Relaxed structures: Hg0.25Mg0.75S/MgS on GaAs(001)

Each layer is strained to the substrate's lattice, and an alloy is one quasirandom cell.

A superlattice of the two layers (Hg7Mg41S48), relaxed in r2SCAN:
96
Lattice="7.9917 0 0 0 7.9917 0 0 0 34.286" pbc="T T T"
Mg 4.015 0.006 0.705
Mg 4.024 3.998 0.725
Mg 7.957 3.987 0.747
Hg 7.935 7.976 0.688
S 2.049 0.002 2.126
S 1.998 3.999 2.071
S 5.902 0.01 2.247
S 5.988 3.992 2.19
Mg 5.992 2.015 3.632
Mg 5.993 5.984 3.608
Hg 2.006 2.017 3.692
Hg 2.008 5.98 3.698
S 4.103 5.992 5.143
S 7.894 5.996 5.131
S 4.09 2.003 5.162
S 7.903 2.003 5.152
Mg 4.026 4.004 6.538
Mg 7.963 4.007 6.541
Mg 4.027 7.987 6.542
Mg 7.968 7.988 6.541
S 2.004 4.091 7.882
S 2.002 7.915 7.901
S 5.987 3.997 7.979
S 5.995 7.987 7.991
Hg 2.02 2.015 9.389
Mg 5.978 2.001 9.373
Mg 2.013 5.994 9.409
Mg 5.973 5.987 9.39
S 7.91 2.072 10.839
S 7.979 5.895 10.766
S 4.003 5.995 10.837
S 4.087 2.003 10.904
Mg 4.033 4.018 12.281
Mg 7.957 4.008 12.308
Mg 4.018 7.977 12.265
Hg 7.926 7.952 12.273
S 2.004 4.002 13.621
S 2.052 7.985 13.685
S 5.99 4.007 13.76
S 5.89 7.981 13.83
Hg 2.011 2.019 15.238
Mg 5.987 2.015 15.183
Mg 5.988 5.976 15.203
Hg 2.014 5.972 15.259
S 4.089 2.008 16.718
S 7.906 2.003 16.692
S 4.09 5.982 16.733
S 7.908 5.99 16.706
Mg 4.012 0.004 18.103
Mg 7.978 0.004 18.091
Mg 4.012 3.99 18.124
Mg 7.977 3.992 18.101
S 1.996 0.001 19.483
S 5.999 0.001 19.527
S 1.992 3.994 19.493
S 6.001 3.994 19.538
Mg 1.996 1.995 20.903
Mg 5.996 1.995 20.93
Mg 1.996 5.996 20.899
Mg 5.996 5.996 20.926
S 0.009 1.997 22.323
S 3.988 1.997 22.32
S 0.008 5.994 22.32
S 3.988 5.994 22.317
Mg 0.002 3.996 23.725
Mg 3.992 3.996 23.724
Mg 0.002 7.99 23.724
Mg 3.992 7.991 23.724
S 1.996 3.996 25.133
S 5.993 3.996 25.128
S 1.996 7.991 25.13
S 5.994 7.991 25.125
Mg 1.992 1.995 26.533
Mg 5.995 1.995 26.533
Mg 1.993 5.995 26.534
Mg 5.994 5.995 26.534
S 3.992 1.99 27.931
S 7.991 1.994 27.944
S 3.992 6 27.933
S 7.991 5.996 27.945
Mg 3.987 0 29.347
Mg 0.001 3.995 29.347
Mg 3.986 3.994 29.321
Mg 0.002 -0.001 29.357
S 2.007 3.995 30.745
S 5.976 3.995 30.724
S 1.999 -0.001 30.771
S 5.986 0 30.751
Mg 5.97 2.007 32.14
Mg 5.967 5.983 32.137
Mg 2.013 2.007 32.169
Mg 2.016 5.983 32.167
S 7.973 2.087 33.513
S 7.972 5.89 33.51
S 4.005 2.005 33.588
S 4.006 5.993 33.591
